Relaxed structures from a DFT study of the reaction Si-CH3 + H2S → Si-SH + CH4 of one molecule with one Si-CH3 bond in organosilicate glass (SiCOH) with two methyl groups to three Si (modelled as Si27C18O45H54)

They can include metastable forms, forms that only their symmetry keeps from distorting, and reference structures, such as a clean host or a free molecule. Many lattices were held, and may come from another functional. Learned potentials proposed many of the starting structures, and made any amorphous part.

A cell of the film with the gas or its products, at a minimum along the reaction's path (18 C, 56 H, 45 O, 1 S and 27 Si atoms), relaxed in r2SCAN+rVV10:
147
Lattice="12.1381 -0.1756 0.0355 -0.1779 12.2876 0.3125 0.0369 0.3095 12.2571" pbc="T T T"
O 12.09 0.737 0.106
O 0.94 7.381 0.273
H 10.748 5.072 0.391
H 9.246 3.096 0.747
Si 10.511 9.448 0.743
C 4.394 10.525 0.728
H 8.057 9.405 0.828
H 3.929 9.538 0.845
O 1.913 11.798 0.786
C 9.839 2.196 0.928
H 8.686 11.061 0.895
O 4.143 1.024 1.032
H 9.151 1.369 1.131
O 5.238 7.061 1.123
H 5.409 10.48 1.13
C 8.85 10.036 1.247
O 11.679 10.509 1.166
Si 5.515 1.803 1.33
O 7.093 4.537 1.259
C 11.217 5.225 1.368
O 10.852 8.016 1.419
H 11.949 4.425 1.509
Si 12.006 6.871 1.489
Si 3.346 11.815 1.518
H 10.421 2.367 1.84
O 6.618 0.745 1.891
H 10.437 5.133 2.132
H 8.734 10.032 2.332
O 5.322 2.994 2.422
H 7.951 7.328 2.388
Si 6.387 4.215 2.713
Si 4.927 6.91 2.696
O 0.688 7.135 2.852
O 3.341 6.967 2.984
O 3.155 11.618 3.125
O 5.54 5.51 3.225
O 8.628 0.05 3.419
S 8.786 7.272 3.436
O 5.692 8.126 3.433
O 2.101 9.266 3.428
O 6.405 10.685 3.395
H 11.45 11.81 3.513
H 8.194 2.83 3.6
Si 2.011 7.657 3.599
Si 6.847 12.244 3.555
C 7.644 3.714 3.943
H 10.782 10.237 3.935
H 8.366 4.518 4.106
H 0.755 1.233 4.19
Si 2.89 10.446 4.202
H 7.778 7.04 4.291
Si 5.789 9.48 4.291
C 11.007 11.234 4.33
H 2.397 1.864 4.373
H 1.02 2.975 4.41
O 6.294 0.608 4.531
C 1.361 1.977 4.712
H 11.017 6.136 4.67
O 4.3 9.875 4.767
H 7.176 3.462 4.899
Si 9.472 11.998 4.971
H 11.005 7.837 5.144
H 11.757 11.116 5.119
O 1.887 7.295 5.163
O 9.904 1.105 5.452
C 11.168 6.817 5.509
O 2.084 10.964 5.497
O 6.706 9.252 5.598
H 10.318 4.126 5.772
O 8.73 10.937 5.956
O 4.208 0.189 6.06
Si 5.8 0.452 6.082
Si 0.707 6.844 6.192
H 10.408 6.601 6.267
Si 1.249 1.817 6.544
H 5.6 2.825 6.639
H 8.788 3.884 6.629
O 1.008 5.304 6.614
C 9.863 3.696 6.668
Si 7.44 10.261 6.665
Si 10.28 1.914 6.815
Si 2.727 11.628 6.861
O 6.38 11.445 7.048
O 1.807 0.393 7.103
O 11.863 1.763 7.119
C 6.131 1.967 7.066
H 7.197 2.196 7.14
H 4.089 5.4 7.139
O 2.146 2.997 7.225
H 10.277 4.221 7.536
O 0.809 7.827 7.479
Si 1.883 4.512 7.736
H 3.706 9.54 7.679
H 8.322 8.305 7.769
O 9.444 1.268 8.053
H 5.751 1.822 8.084
C 3.49 5.361 8.055
C 7.959 9.278 8.116
C 3.196 10.394 8.136
H 3.317 6.389 8.392
H 10.016 7.155 8.717
H 8.764 9.771 8.666
H 2.324 10.03 8.682
H 4.078 4.845 8.823
H 7.127 9.102 8.799
H 3.88 10.855 8.857
Si 0.229 8.035 8.974
O 0.939 4.467 9.062
O -0.065 9.632 9.144
H 11.039 5.805 9.263
Si 9.543 0.416 9.426
C 10.847 6.878 9.371
H 7.103 11.787 9.387
O 10.374 11.445 9.462
H 7.358 4.435 9.736
H 5.766 7.564 9.664
O 1.438 7.595 9.963
H 2.181 1.855 10.209
Si 11.41 10.476 10.231
C 7.682 12.148 10.241
H 7.314 0.697 10.381
H 10.527 7.071 10.402
H 3.367 3.14 10.505
O 10.165 1.33 10.611
Si 1.088 4.015 10.617
C 7.846 4.489 10.716
C 5.953 7.898 10.69
C 2.395 2.742 10.817
H 8.582 3.682 10.764
H 8.384 5.442 10.766
H 5.686 8.958 10.758
H 7.027 7.806 10.885
H 7.736 11.345 10.984
O 0.411 11.534 10.958
O 11.763 3.349 11.167
Si 1.814 6.93 11.379
O 10.605 9.621 11.366
O 1.464 5.359 11.457
O 3.387 7.144 11.593
O 5.292 5.309 11.688
Si 10.992 2.064 11.795
H 2.495 2.428 11.858
Si 4.953 6.899 11.858
H 4.49 11.04 11.91
Si 6.58 4.363 12.043
O 6.087 2.806 12.213
Si 0.452 12.041 12.509

A cell of the film with the gas or its products, at a minimum along the reaction's path (18 C, 56 H, 45 O, 1 S and 27 Si atoms), relaxed in r2SCAN+rVV10:
147
Lattice="12.1381 -0.1756 0.0355 -0.1779 12.2876 0.3125 0.0369 0.3095 12.2571" pbc="T T T"
O 1.206 7.643 0.316
Si 0.14 11.971 0.434
H 9.218 3.393 0.646
H 8.9 1.649 0.749
C 9.688 2.41 0.741
C 3.979 10.649 0.673
H 3.51 9.664 0.788
H 11.402 4.943 0.882
H 5.027 10.571 0.98
C 10.995 5.936 1.071
Si 10.472 9.568 1.135
O 3.899 1.108 1.197
O 6.95 4.561 1.18
O 1.526 11.95 1.23
O 4.588 6.919 1.295
O 11.067 11.083 1.292
Si 5.315 1.853 1.371
H 8.07 10.056 1.379
Si 0.125 7.356 1.504
H 10.184 2.373 1.715
H 8.44 8.352 1.683
Si 3.079 11.902 1.674
O 6.454 0.772 1.808
H 10.224 5.861 1.845
C 8.796 9.377 1.834
O 11.513 8.576 1.883
O 5.277 3.025 2.499
H 0.11 3.859 2.703
Si 6.388 4.222 2.693
O 0.956 6.914 2.833
Si 4.864 6.873 2.877
H 8.804 9.564 2.912
O 8.547 0.06 3.24
H 11.7 0.128 3.28
H 10.622 4.13 3.313
O 5.632 5.522 3.294
O 5.782 8.141 3.291
O 6.302 10.71 3.275
O 3.14 11.585 3.268
H 8.358 2.932 3.42
Si 6.756 12.26 3.445
O 2.114 9.2 3.534
C 11.561 3.648 3.585
O 3.463 6.914 3.674
C 7.75 3.75 3.819
Si 2.017 7.608 3.831
H 1.497 1.363 3.919
H 11.361 2.611 3.857
H 11.155 10.712 3.891
H 8.404 4.609 4.004
H 1.859 3.075 4.202
Si 5.825 9.468 4.202
Si 2.916 10.379 4.312
C 11.103 11.716 4.321
H 12.011 4.156 4.44
H 10.825 6.223 4.379
O 6.252 0.59 4.465
H 3.043 1.838 4.617
C 1.971 2.067 4.608
H 7.357 3.423 4.786
O 4.351 9.784 4.79
Si 9.398 12.158 4.82
H 11.739 11.717 5.213
O 9.536 1.282 5.326
S 10.566 7.123 5.344
O 1.55 7.411 5.356
O 6.834 9.273 5.445
O 2.135 10.881 5.63
O 8.824 10.961 5.763
Si 5.856 0.413 6.043
O 4.277 0.101 6.141
H 10.08 4.296 6.122
Si 1.317 1.941 6.328
Si 0.291 6.998 6.275
O 11.841 1.76 6.481
H 5.716 2.812 6.493
Si 7.57 10.269 6.521
Si 10.24 1.899 6.662
O 0.535 5.448 6.688
H 3.687 5.683 6.712
C 9.772 3.651 6.948
Si 2.719 11.681 6.944
O 1.843 0.563 7.025
C 6.199 1.956 6.978
O 6.51 11.433 6.963
H 7.27 2.15 7.061
H 8.695 3.778 7.094
O 1.886 3.202 7.188
O 0.263 7.979 7.551
H 8.745 8.459 7.617
Si 1.634 4.723 7.67
C 3.231 5.642 7.707
O 9.716 0.979 7.898
H 10.28 4.014 7.851
H 5.787 1.872 7.989
C 8.124 9.291 7.963
H 3.088 6.67 8.058
H 3.65 9.721 8.073
H 3.937 5.152 8.387
C 3.007 10.558 8.364
H 7.268 8.876 8.502
H 9.936 6.727 8.688
H 8.715 9.896 8.657
H 2.067 10.155 8.747
O 0.92 4.712 9.126
Si 12.019 7.934 9.159
H 3.497 11.098 9.182
O 11.729 9.516 9.428
Si 9.545 0.624 9.461
C 10.553 6.892 9.579
H 7.081 12.027 9.593
H 7.02 4.304 9.665
C 7.777 0.444 9.939
H 7.248 1.401 9.896
H 10.85 5.907 9.955
O 1.218 7.71 9.95
O 10.121 11.496 10.036
H 2.061 2.053 10.231
O 10.251 1.8 10.333
H 9.928 7.384 10.331
H 6.412 7.829 10.272
H 3.33 3.276 10.441
C 7.553 4.426 10.616
H 8.08 5.386 10.575
Si 11.212 10.47 10.613
H 8.3 3.632 10.686
Si 1.126 4.275 10.675
C 2.362 2.928 10.819
O 3.471 7.442 11.217
O 11.779 3.73 11.273
Si 1.883 7.169 11.311
C 6.244 8.024 11.336
O 0.299 11.481 11.268
H 7.519 12.363 11.281
O 1.609 5.588 11.509
H 6.045 9.093 11.46
Si 10.954 2.391 11.672
O 5.114 5.418 11.666
O 10.522 9.55 11.777
H 2.508 2.614 11.855
H 7.172 7.791 11.87
H 3.981 11.216 11.866
Si 6.344 4.394 11.999
Si 4.846 7.005 11.959
O 12.083 1.349 12.195
O 5.768 2.873 12.221
H 10.535 6.575 12.408

A cell of the film after the reaction, with the volatile product taken out (17 C, 52 H, 45 O, 1 S and 27 Si atoms), relaxed in r2SCAN+rVV10:
142
Lattice="12.1381 -0.1756 0.0355 -0.1779 12.2876 0.3125 0.0369 0.3095 12.2571" pbc="T T T"
O 12.067 0.876 0.118
H 10.829 5.3 0.32
O 1.166 7.415 0.265
H 3.982 9.729 0.631
C 4.441 10.724 0.575
H 9.289 3.312 0.728
O 1.947 11.985 0.655
C 9.85 2.393 0.91
H 5.442 10.667 1.01
O 4.157 1.168 1.1
H 9.132 1.586 1.09
Si 10.688 9.48 1.091
O 7.125 4.684 1.185
Si 5.551 1.93 1.34
C 11.331 5.332 1.291
O 4.594 6.918 1.301
O 11.758 10.694 1.34
H 11.975 4.452 1.357
Si 3.361 11.944 1.427
Si 0.159 7.046 1.492
H 8.323 9.052 1.503
H 8.66 10.79 1.499
O 11.281 8.117 1.724
H 10.424 2.533 1.832
C 9.043 9.816 1.818
O 6.676 0.869 1.851
H 10.557 5.251 2.063
O 5.437 3.122 2.443
Si 6.536 4.324 2.683
O 1.05 6.854 2.84
Si 4.928 6.925 2.875
H 9.071 9.812 2.91
O 3.116 11.593 2.994
Si 7.029 0.052 3.202
O 5.818 8.235 3.229
O 5.757 5.609 3.292
O 6.397 10.8 3.273
O 8.624 0.118 3.447
H 8.472 2.998 3.417
O 2.153 9.187 3.376
O 3.55 6.95 3.717
H 11.424 11.894 3.687
C 7.88 3.825 3.821
Si 2.083 7.624 3.803
H 0.255 1.696 4.003
H 8.553 4.666 4.02
H 1.952 2.196 4.088
Si 2.904 10.435 4.09
H 10.917 6.336 4.209
Si 5.837 9.557 4.151
H 0.669 3.389 4.343
H 10.882 10.364 4.374
O 6.254 0.67 4.48
C 0.958 2.347 4.527
O 4.337 9.907 4.645
C 11.003 11.432 4.584
H 7.469 3.496 4.78
Si 9.393 12.154 5.077
S 10.594 7.113 5.256
O 1.574 7.517 5.329
O 2.072 10.976 5.356
H 11.737 11.511 5.391
O 9.686 1.312 5.504
O 6.768 9.349 5.451
O 4.099 0.315 5.934
Si 5.7 0.505 6.01
O 8.646 11.103 6.07
H 10.011 4.373 6.201
Si 0.314 6.997 6.2
Si 1.012 2.041 6.344
H 5.663 2.892 6.547
O 0.59 5.437 6.547
Si 7.337 10.335 6.635
O 1.618 0.589 6.737
H 3.723 5.695 6.739
Si 2.581 11.791 6.685
Si 10.088 2.02 6.917
C 6.069 1.992 7.021
O 1.947 3.2 7.016
C 9.564 3.778 7.002
H 8.48 3.913 6.962
O 6.194 11.452 6.979
O 11.696 1.938 7.095
H 7.141 2.12 7.185
O 0.22 7.898 7.528
Si 1.643 4.694 7.566
C 3.22 5.635 7.71
H 8.436 8.512 7.78
H 3.613 9.889 7.821
H 5.592 1.89 8.003
H 9.924 4.194 7.951
O 9.363 1.179 8.105
H 3.043 6.657 8.065
C 7.729 9.291 8.084
C 2.884 10.659 8.095
H 3.901 5.149 8.418
H 6.816 8.801 8.434
H 1.957 10.167 8.4
H 8.171 9.852 8.911
O 0.854 4.596 8.985
H 9.758 7.014 9.026
H 3.271 11.207 8.961
Si 12.049 7.888 9.144
O 11.758 9.474 9.362
Si 9.401 0.524 9.582
H 7.241 4.414 9.671
H 10.864 5.804 9.697
C 10.616 6.87 9.692
H 6.937 11.921 9.733
O 10.058 11.412 9.809
O 1.274 7.66 9.894
H 2.086 1.908 10.04
C 7.686 0.198 10.166
H 3.34 3.156 10.176
H 6.475 7.812 10.31
H 7.154 1.136 10.361
Si 1.123 4.117 10.515
Si 11.198 10.491 10.474
O 10.164 1.534 10.594
C 2.396 2.798 10.602
C 7.754 4.597 10.623
H 8.208 5.59 10.569
H 8.556 3.859 10.713
H 10.306 7.166 10.7
O 0.259 11.596 11.034
O 11.824 3.492 11.169
Si 1.895 7.023 11.238
O 3.48 7.321 11.213
O 1.621 5.435 11.338
C 6.239 8.05 11.351
H 5.994 9.114 11.411
H 7.514 11.91 11.411
H 2.594 2.501 11.635
O 5.236 5.413 11.696
O 10.578 9.637 11.717
Si 11.007 2.231 11.789
H 4.569 11.296 11.772
H 7.148 7.881 11.942
Si 6.546 4.486 12.001
Si 4.874 6.984 11.969
O 6.074 2.927 12.204
Si 0.435 12.181 12.547

A cell of the film after the reaction, with the volatile product taken out (17 C, 52 H, 45 O, 1 S and 27 Si atoms), relaxed in r2SCAN+rVV10:
142
Lattice="12.1381 -0.1756 0.0355 -0.1779 12.2876 0.3125 0.0369 0.3095 12.2571" pbc="T T T"
O 11.944 0.865 0.153
O 0.987 7.436 0.242
Si 0.283 11.863 0.382
H 10.662 5.304 0.502
C 4.308 10.775 0.617
H 9.177 3.331 0.684
H 3.852 9.779 0.667
C 9.712 2.4 0.877
O 1.801 11.998 0.852
H 8.975 1.601 1.017
H 5.323 10.712 1.017
Si 10.578 9.44 1.119
O 4.034 1.212 1.163
O 7.03 4.705 1.171
O 4.537 6.942 1.337
Si 5.441 1.964 1.361
H 11.923 4.457 1.398
C 11.262 5.327 1.416
H 8.46 10.644 1.401
O 11.585 10.699 1.395
Si 0.08 7.054 1.543
H 8.234 8.891 1.523
Si 3.262 11.98 1.53
O 6.569 0.888 1.832
H 10.248 2.52 1.824
O 11.203 8.123 1.82
C 8.899 9.72 1.79
H 10.588 5.235 2.274
O 5.374 3.146 2.477
Si 6.483 4.347 2.685
O 1.085 6.904 2.807
Si 4.895 6.951 2.905
H 8.905 9.794 2.881
O 3.123 11.631 3.111
Si 6.987 0.077 3.167
O 5.801 8.256 3.23
O 8.593 0.148 3.329
H 11.658 0.076 3.316
O 5.719 5.63 3.314
O 6.351 10.822 3.276
H 8.405 2.992 3.402
O 2.128 9.236 3.463
C 7.854 3.853 3.791
O 3.536 7 3.777
Si 2.059 7.656 3.831
H 8.558 4.681 3.921
H 1.314 1.24 3.982
H 11.056 10.689 3.95
H 0.855 2.951 4.12
Si 5.833 9.569 4.163
Si 2.912 10.456 4.19
H 2.531 2.451 4.382
C 11.074 11.69 4.388
O 6.275 0.696 4.481
C 1.487 2.16 4.543
O 4.347 9.899 4.709
H 7.472 3.579 4.779
H 10.709 8.14 4.855
Si 9.405 12.205 4.929
S 10.552 6.852 5.214
H 11.763 11.661 5.239
O 1.5 7.52 5.336
O 9.585 1.325 5.431
O 6.805 9.347 5.43
O 2.11 10.991 5.48
O 8.784 11.026 5.865
Si 5.816 0.497 6.04
O 4.229 0.217 6.053
H 10.051 4.289 6.074
Si 0.264 6.98 6.223
Si 1.188 1.975 6.354
H 5.701 2.884 6.556
O 0.539 5.437 6.624
Si 7.493 10.323 6.554
O 11.765 1.811 6.821
Si 10.158 1.969 6.814
Si 2.69 11.742 6.823
O 1.794 0.585 6.944
H 3.675 5.713 6.856
C 6.154 2.006 7.029
C 9.702 3.742 6.954
H 8.624 3.904 7.046
O 6.42 11.485 6.965
O 1.932 3.219 7.1
H 7.225 2.18 7.157
O 0.195 7.935 7.519
Si 1.59 4.701 7.649
H 8.705 8.541 7.615
H 10.192 4.178 7.831
C 3.149 5.667 7.816
H 3.675 9.76 7.85
O 9.505 1.115 8.032
H 5.709 1.899 8.024
C 7.988 9.287 7.976
H 2.951 6.692 8.147
C 2.987 10.546 8.18
H 7.123 8.757 8.383
H 3.819 5.202 8.549
H 2.053 10.075 8.497
H 8.464 9.862 8.774
H 9.687 7.055 9.017
O 0.778 4.567 9.052
Si 11.998 7.896 9.135
H 3.426 11.041 9.053
O 11.732 9.482 9.393
Si 9.428 0.55 9.543
H 10.801 5.807 9.608
H 6.959 11.975 9.632
H 7.095 4.382 9.662
C 10.558 6.873 9.655
O 1.211 7.631 9.886
O 10.043 11.415 9.903
C 7.679 0.294 10.053
H 2.01 1.899 10.131
H 7.154 1.249 10.162
H 3.28 3.132 10.243
H 6.251 7.947 10.273
O 10.156 1.605 10.534
H 8.065 5.589 10.514
Si 11.177 10.465 10.536
Si 1.074 4.123 10.59
C 7.618 4.593 10.602
C 2.334 2.791 10.68
H 8.428 3.865 10.702
H 10.275 7.122 10.684
O 0.234 11.554 11.132
O 11.782 3.524 11.271
Si 1.799 7.045 11.266
O 3.373 7.396 11.286
C 6.122 8.115 11.346
H 7.454 12.07 11.335
O 1.594 5.447 11.383
H 5.905 9.176 11.5
H 2.538 2.506 11.716
O 5.135 5.468 11.694
O 10.543 9.571 11.745
Si 10.928 2.252 11.804
H 7.077 7.891 11.836
H 4.401 11.368 11.816
Si 6.426 4.514 11.996
Si 4.782 7.036 11.997
O 5.926 2.965 12.214

A cell of the film after the gas was taken out (18 C, 54 H, 45 O and 27 Si atoms), relaxed in r2SCAN+rVV10:
144
Lattice="12.1381 -0.1756 0.0355 -0.1779 12.2876 0.3125 0.0369 0.3095 12.2571" pbc="T T T"
O 12.004 0.662 0.064
O 1.073 7.261 0.203
H 10.813 5.064 0.346
H 9.233 3.122 0.624
H 3.936 9.592 0.612
C 4.389 10.59 0.575
O 1.872 11.789 0.705
C 9.779 2.195 0.81
H 9.049 1.391 0.959
Si 10.611 9.268 1.015
H 5.392 10.531 1.006
O 4.065 1.026 1.105
O 7.055 4.522 1.104
O 4.605 6.777 1.243
Si 5.466 1.786 1.306
C 11.337 5.124 1.304
O 11.668 10.486 1.29
H 12.016 4.27 1.359
H 8.238 8.829 1.383
H 8.564 10.57 1.369
Si 3.302 11.789 1.448
Si 0.113 6.875 1.463
O 11.192 7.916 1.686
C 8.947 9.6 1.702
O 6.597 0.723 1.799
H 10.325 2.317 1.752
H 10.591 5.027 2.099
O 5.385 2.979 2.41
Si 6.499 4.173 2.616
O 1.038 6.743 2.79
Si 4.92 6.782 2.82
H 8.953 9.607 2.795
O 3.103 11.448 3.024
O 5.746 5.465 3.241
O 5.814 8.087 3.178
O 6.385 10.652 3.226
O 8.616 -0.011 3.306
H 8.436 2.83 3.317
O 2.137 9.051 3.403
Si 6.833 12.196 3.445
H 11.463 11.943 3.512
C 7.868 3.672 3.724
O 3.539 6.811 3.655
Si 2.07 7.474 3.782
H 0.871 1.282 3.931
H 8.558 4.508 3.881
H 10.963 10.339 4.028
Si 5.846 9.403 4.108
Si 2.912 10.282 4.115
H 0.954 3.031 4.229
H 2.427 2.053 4.251
O 6.288 0.512 4.447
H 10.869 5.932 4.372
C 11.054 11.38 4.355
C 1.364 2.057 4.52
O 4.356 9.744 4.635
H 7.482 3.367 4.701
H 10.764 7.661 4.725
Si 9.429 12.021 4.902
C 10.871 6.67 5.18
H 11.78 11.394 5.174
O 1.567 7.322 5.301
O 9.704 1.159 5.366
O 6.808 9.185 5.384
O 2.114 10.816 5.406
H 9.994 6.491 5.81
O 8.744 10.911 5.875
Si 5.795 0.326 5.997
H 10.118 4.144 6.023
Si 0.287 6.752 6.13
Si 1.182 1.822 6.339
O 4.024 12.367 6.295
H 5.716 2.715 6.509
O 0.632 5.212 6.532
Si 7.461 10.166 6.527
Si 2.677 11.575 6.749
Si 10.18 1.827 6.774
H 3.766 5.519 6.813
O 1.755 0.394 6.861
O 11.786 1.708 6.894
C 9.695 3.597 6.869
H 8.613 3.751 6.875
O 6.357 11.297 6.94
C 6.151 1.831 6.988
H 7.223 1.984 7.128
O 2.018 3.012 7.078
O 0.15 7.664 7.462
Si 1.668 4.513 7.586
H 8.777 8.463 7.609
H 10.113 4.031 7.784
C 3.227 5.48 7.766
H 3.721 9.636 7.807
C 7.961 9.116 7.94
O 9.47 0.982 7.968
H 5.692 1.732 7.978
H 3.021 6.508 8.082
C 2.993 10.394 8.115
H 7.127 8.482 8.255
H 2.071 9.886 8.411
H 3.887 5.025 8.514
H 8.319 9.69 8.797
O 0.844 4.409 8.987
H 3.386 10.912 8.996
H 9.683 6.885 9.067
Si 12.01 7.684 9.075
O 11.743 9.278 9.294
Si 9.45 0.372 9.464
H 7.151 4.124 9.606
H 10.799 5.612 9.601
H 6.973 11.808 9.579
C 10.578 6.683 9.663
O 1.234 7.456 9.832
O 10.08 11.244 9.762
H 2.076 1.734 10.057
H 7.194 1.044 10.175
H 3.342 2.968 10.194
H 6.295 7.746 10.163
C 7.536 12.381 10.324
H 8.079 5.389 10.422
Si 11.197 10.288 10.418
O 10.199 1.406 10.463
Si 1.126 3.948 10.52
C 7.661 4.385 10.541
C 2.392 2.623 10.617
H 8.49 3.684 10.673
H 10.342 6.932 10.704
O 0.262 11.368 11.012
O 11.832 3.326 11.187
Si 1.845 6.867 11.201
O 3.421 7.21 11.195
C 6.171 7.924 11.236
O 1.626 5.272 11.331
H 7.513 11.828 11.271
H 5.954 8.986 11.38
O 5.176 5.281 11.611
O 10.546 9.422 11.64
Si 10.984 2.052 11.725
H 2.581 2.329 11.652
H 7.128 7.706 11.724
H 4.514 11.181 11.776
Si 6.46 4.322 11.928
Si 4.833 6.854 11.903
O 5.954 2.778 12.155
Si 0.38 11.97 12.524

A cell of the film with the gas or its products, at a minimum along the reaction's path (18 C, 56 H, 45 O, 1 S and 27 Si atoms), relaxed in r2SCAN+rVV10:
147
Lattice="12.0142 -0.9735 0.2358 -0.9962 12.2226 0.3549 0.2379 0.334 12.0871" pbc="T T T"
H 3.781 1.435 0.22
O 0.578 6.089 0.267
H 5.988 3.063 0.371
H 1.112 8.873 0.372
Si 2.085 5.602 0.608
H 7.649 2.634 0.807
O 4.129 8.834 0.96
H 9.995 9.71 1.314
Si 11.254 5.387 1.39
H 9.223 11.285 1.538
O 7.986 6.026 1.778
H -0.531 8.719 1.892
C 9.773 10.492 2.049
O 10.872 4.023 2.191
O 2.288 5.615 2.205
O 5.797 7.356 2.356
C -0.562 7.732 2.365
Si 4.681 8.526 2.436
H 10.717 10.918 2.398
H 11.575 1.017 2.464
H 9.841 1.269 2.66
Si 7.294 7.011 2.845
H 1.568 9.801 2.892
H 0.348 7.608 2.962
O 8.141 8.369 3.001
O 5.311 9.885 3.041
C 10.811 1.389 3.153
H 3.483 2.954 3.25
H 10.61 6.746 3.301
H 7.414 3.641 3.36
O 3.496 8.036 3.416
Si 8.802 9.787 3.442
H 0.606 11.204 3.387
Si 11.122 3.158 3.55
H 7.731 1.922 3.671
Si 2.128 4.972 3.689
C 1.441 10.557 3.671
H 2.349 11.169 3.691
O 0.639 4.349 3.823
H 5.832 0.315 3.882
H 4.441 4.316 3.861
O 7.598 10.781 3.935
H 10.817 0.76 4.049
C 3.492 3.775 3.974
C 7.464 2.874 4.141
H 1.297 2.169 4.235
O 7.235 6.208 4.243
Si 6.068 10.428 4.381
H 0.879 0.486 4.585
H 6.464 2.764 4.573
C 6.14 -0.355 4.69
O 10.134 3.689 4.724
O 9.773 9.512 4.717
O 2.254 6.187 4.773
C 1.438 1.356 4.944
Si 3.132 7.529 4.912
H 2.496 1.082 4.969
H 3.463 3.356 4.983
Si 1.139 9.774 5.312
H 6.716 0.222 5.417
Si 8.7 3.351 5.422
O -0.275 8.966 5.35
O 6.145 9.221 5.484
H 4.238 11.508 5.549
O 9.334 7.033 5.604
Si 7.942 6.228 5.703
O 2.303 8.69 5.661
O 4.464 7.229 5.781
Si 10.188 8.387 5.801
O 8.206 4.717 6.185
H 8.062 11.238 6.392
O 8.861 2.182 6.526
Si 5.694 8.028 6.475
O 1.118 10.891 6.473
Si 0.783 1.78 6.607
O 11.188 0.967 6.726
O 6.924 6.989 6.71
H 5.736 4.444 6.774
H 4.016 4.757 7.029
O 1.401 3.175 7.192
H 1.131 6.282 7.223
Si 9.672 1 7.306
O 9.953 9.002 7.271
H 4.699 3.172 7.426
C 4.891 4.251 7.442
C 7.89 11.585 7.415
H 6.814 11.583 7.611
O 1.139 0.571 7.651
O 5.274 8.593 7.929
H 2.702 6.047 7.997
Si 0.874 11.337 8.023
C 1.626 5.907 8.126
H 8.359 10.857 8.082
H 11.02 6.325 8.236
H 3.157 12.066 8.22
Si 1.113 4.171 8.456
H 7.129 2.02 8.735
Si 10.438 8.64 8.793
O -0.095 10.259 8.766
H 2.998 10.414 8.819
C 2.521 11.4 8.812
S 6.315 0.964 8.897
O 9.681 1.362 8.895
O 11.538 3.212 9.019
H 9.425 6.423 8.983
H 1.306 6.531 8.969
C 10.447 6.819 9.029
Si 5.329 4.783 9.149
H 5.346 1.728 9.424
O 5.214 6.388 9.359
Si 5.516 7.968 9.417
O 6.839 4.274 9.462
O 1.86 3.534 9.755
O 9.409 9.4 9.794
H 2.498 11.775 9.836
Si 10.354 2.491 9.859
O 7.035 8.249 9.868
H 10.878 6.513 9.988
O 9.255 3.627 10.202
O 4.386 4.068 10.266
O 4.501 8.709 10.434
Si 7.823 4.128 10.746
Si 8.133 9.072 10.744
H 1.428 9.189 10.691
H 6.924 11.194 10.652
H 3.468 1.089 10.769
Si 3.004 3.503 10.893
H 11.63 0.872 11.206
O 7.973 5.632 11.341
C 10.962 1.714 11.414
C 7.445 10.625 11.429
C 3.22 1.802 11.559
C 1.982 9.449 11.598
H 2.144 10.53 11.606
H 7.007 1.995 11.695
Si 3.575 8.553 11.758
H 8.248 11.261 11.811
O 8.663 8.092 11.941
H 10.115 1.345 12.004
H 2.294 1.462 12.034
H 11.503 2.445 12.026
O 3.363 6.957 12.005
C 7.172 3.013 12.062
O 2.566 4.447 12.144
H 6.73 10.436 12.237
O 10.347 6.071 12.383
Si 8.804 6.541 12.361
